Relaxed structures: Fm-3m Ag(110) on I222 Ag2BaSnS4(001)

9 cells of Ag(110) on 2 of Ag2BaSnS4(001), with [1-11] along [100]; the film is strained by −3.2% and −4.7% in the plane and +5.0% along its normal. The learned potential PET-MAD placed the film on the substrate, for up to three pairs of terminations. DFT then relaxed up to 6 Å on each side of the interface, with the rest of the substrate held and the rest of the film rigid, and the same atoms of each slab alone.

The interface (Ag96Ba12S48Sn12), relaxed in r2SCAN+rVV10:
168
Lattice="6.8451 0 0 0 14.3004 0 0 0 50.4" pbc="T T F"
Ag 6.836 0.015 7.526
S 4.918 1.414 7.457
S 1.908 5.763 7.456
Ag 6.836 7.165 7.526
S 4.918 8.564 7.457
S 1.908 12.914 7.456
Sn 3.416 0.009 8.703
Sn 3.416 7.159 8.703
Ba 0.001 3.582 8.966
Ba 0.001 10.732 8.966
S 2.076 1.412 10.172
S 4.763 5.752 10.16
S 2.076 8.562 10.172
S 4.763 12.902 10.16
Ag 6.844 0.006 10.482
Ag 6.844 7.156 10.482
Ag 3.42 3.58 11.293
Ag 3.42 10.731 11.293
S 5.463 2.164 11.518
S 1.377 4.994 11.521
S 5.463 9.314 11.518
S 1.377 12.144 11.521
Ba 3.423 0 12.877
Sn 0 3.575 12.877
Ba 3.423 7.15 12.877
Sn 0 10.725 12.877
S 1.39 2.184 14.255
S 5.455 4.966 14.255
S 1.39 9.334 14.255
S 5.455 12.116 14.255
Ag 3.423 3.575 14.4
Ag 3.423 10.725 14.4
Ag 0 0 15.398
Ag 0 7.15 15.398
S 4.813 1.391 15.543
S 2.032 5.759 15.543
S 4.813 8.541 15.543
S 2.032 12.909 15.543
Sn 3.423 0 16.921
Ba 0 3.575 16.921
Sn 3.423 7.15 16.921
Ba 0 10.725 16.921
S 2.032 1.391 18.3
S 4.813 5.759 18.3
S 2.032 8.541 18.3
S 4.813 12.909 18.3
Ag 0 0 18.445
Ag 0 7.15 18.445
Ag 3.423 3.575 19.442
Ag 3.423 10.725 19.442
S 5.455 2.184 19.587
S 1.39 4.966 19.587
S 5.455 9.334 19.587
S 1.39 12.116 19.587
Ba 3.423 0 20.966
Sn 0 3.575 20.966
Ba 3.423 7.15 20.966
Sn 0 10.725 20.966
S 1.39 2.184 22.345
S 5.455 4.966 22.345
S 1.39 9.334 22.345
S 5.455 12.116 22.345
Ag 3.423 3.575 22.489
Ag 3.423 10.725 22.489
Ag 0 0 23.487
Ag 0 7.15 23.487
S 4.813 1.391 23.632
S 2.032 5.759 23.632
S 4.813 8.541 23.632
S 2.032 12.909 23.632
Sn 3.423 0 25.011
Ba 0 3.575 25.011
Sn 3.423 7.15 25.011
Ba 0 10.725 25.011
S 2.015 1.406 26.348
S 4.848 12.894 26.336
S 4.816 5.788 26.411
S 2.045 8.534 26.407
Ag 0.007 0.001 26.532
Ag 6.843 7.176 26.597
S 5.322 2.193 27.537
Ag 3.566 10.67 27.526
S 1.55 12.099 27.489
Ag 3.304 3.608 27.573
S 1.291 4.963 27.852
S 5.568 9.349 27.963
Ba 3.439 14.276 28.938
Sn 6.689 3.435 29.096
Ba 3.414 7.132 29.053
Sn 0.219 10.908 29.118
S 1.167 1.724 30.192
S 5.859 12.715 30.194
S 5.123 4.696 30.444
S 1.82 9.636 30.414
Ag 2.468 3.986 30.974
Ag 4.545 10.241 30.957
Ag 0.099 14.273 32.199
Ag 2.479 1.449 32.422
Ag 4.739 3.054 32.437
Ag 0.114 4.807 32.372
Ag 2.376 6.355 32.445
Ag 4.641 7.877 32.437
Ag 0.055 9.435 32.366
Ag 2.289 11.179 32.438
Ag 4.548 12.774 32.402
Ag 4.7 0.744 33.923
Ag 0.143 2.296 33.899
Ag 2.374 3.929 33.872
Ag 4.658 5.527 33.946
Ag 2.36 8.707 33.94
Ag 4.646 10.306 33.857
Ag 0.037 11.938 33.897
Ag 2.332 13.484 33.928
Ag 0.086 7.12 33.95
Ag 4.663 3.137 35.412
Ag 0.101 4.707 35.41
Ag 0.074 9.527 35.406
Ag 2.361 11.093 35.413
Ag 4.637 12.678 35.449
Ag 0.09 14.266 35.445
Ag 2.389 1.552 35.454
Ag 2.377 6.317 35.47
Ag 4.642 7.918 35.465
Ag 4.657 0.758 36.937
Ag 0.086 2.346 36.947
Ag 2.374 3.935 36.926
Ag 4.666 5.51 36.937
Ag 0.087 7.116 36.94
Ag 2.355 8.723 36.937
Ag 4.648 10.296 36.924
Ag 0.091 11.885 36.946
Ag 2.368 13.471 36.94
Ag 2.37 1.554 38.463
Ag 4.652 3.143 38.463
Ag 0.089 4.732 38.463
Ag 2.37 6.321 38.463
Ag 4.652 7.91 38.463
Ag 0.089 9.499 38.463
Ag 2.37 11.088 38.463
Ag 4.652 12.677 38.463
Ag 0.089 14.265 38.463
Ag 4.653 0.762 39.969
Ag 0.089 2.351 39.969
Ag 2.371 3.94 39.969
Ag 4.653 5.529 39.969
Ag 0.089 7.117 39.969
Ag 2.371 8.706 39.969
Ag 4.653 10.295 39.969
Ag 0.089 11.884 39.969
Ag 2.371 13.473 39.969
Ag 2.37 1.556 41.516
Ag 4.651 3.145 41.516
Ag 0.088 4.734 41.516
Ag 2.37 6.323 41.516
Ag 4.651 7.912 41.516
Ag 0.088 9.501 41.516
Ag 2.37 11.089 41.516
Ag 4.651 12.678 41.516
Ag 0.088 14.267 41.516
Ag 4.649 0.762 42.964
Ag 0.086 2.351 42.964
Ag 2.368 3.94 42.964
Ag 4.649 5.529 42.964
Ag 0.086 7.118 42.964
Ag 2.368 8.707 42.964
Ag 4.649 10.296 42.964
Ag 0.086 11.885 42.964
Ag 2.368 13.474 42.964

The strained slab of Fm-3m Ag(110) alone (Ag72), relaxed in r2SCAN+rVV10:
72
Lattice="6.8451 0 0 0 14.3004 0 0 0 24" pbc="T T F"
Ag 2.371 1.552 6.719
Ag 4.653 3.141 6.719
Ag 0.089 4.73 6.719
Ag 2.371 6.318 6.719
Ag 4.653 7.907 6.719
Ag 0.089 9.496 6.719
Ag 2.371 11.085 6.719
Ag 4.653 12.674 6.719
Ag 0.089 14.263 6.719
Ag 4.653 0.757 8.178
Ag 0.089 2.346 8.178
Ag 2.371 3.935 8.178
Ag 4.653 5.524 8.178
Ag 0.089 7.113 8.178
Ag 2.371 8.702 8.178
Ag 4.653 10.291 8.178
Ag 0.089 11.88 8.178
Ag 2.371 13.468 8.178
Ag 2.371 1.551 9.739
Ag 4.653 3.14 9.739
Ag 0.089 4.729 9.739
Ag 2.371 6.318 9.739
Ag 4.653 7.907 9.739
Ag 0.089 9.496 9.739
Ag 2.371 11.085 9.739
Ag 4.653 12.674 9.739
Ag 0.089 14.262 9.739
Ag 4.652 0.756 11.224
Ag 0.089 2.345 11.224
Ag 2.371 3.934 11.224
Ag 4.652 5.523 11.224
Ag 0.089 7.112 11.224
Ag 2.371 8.701 11.224
Ag 4.652 10.289 11.224
Ag 0.089 11.878 11.224
Ag 2.371 13.467 11.224
Ag 2.37 1.55 12.759
Ag 4.652 3.138 12.759
Ag 0.089 4.727 12.759
Ag 2.37 6.316 12.759
Ag 4.652 7.905 12.759
Ag 0.089 9.494 12.759
Ag 2.37 11.083 12.759
Ag 4.652 12.672 12.759
Ag 0.089 14.261 12.759
Ag 4.653 0.757 14.265
Ag 0.089 2.346 14.265
Ag 2.371 3.935 14.265
Ag 4.653 5.524 14.265
Ag 0.089 7.113 14.265
Ag 2.371 8.702 14.265
Ag 4.653 10.291 14.265
Ag 0.089 11.88 14.265
Ag 2.371 13.469 14.265
Ag 2.37 1.551 15.812
Ag 4.651 3.14 15.812
Ag 0.088 4.729 15.812
Ag 2.37 6.318 15.812
Ag 4.651 7.907 15.812
Ag 0.088 9.496 15.812
Ag 2.37 11.085 15.812
Ag 4.651 12.674 15.812
Ag 0.088 14.263 15.812
Ag 4.649 0.758 17.26
Ag 0.086 2.347 17.26
Ag 2.368 3.936 17.26
Ag 4.649 5.525 17.26
Ag 0.086 7.114 17.26
Ag 2.368 8.702 17.26
Ag 4.649 10.291 17.26
Ag 0.086 11.88 17.26
Ag 2.368 13.469 17.26
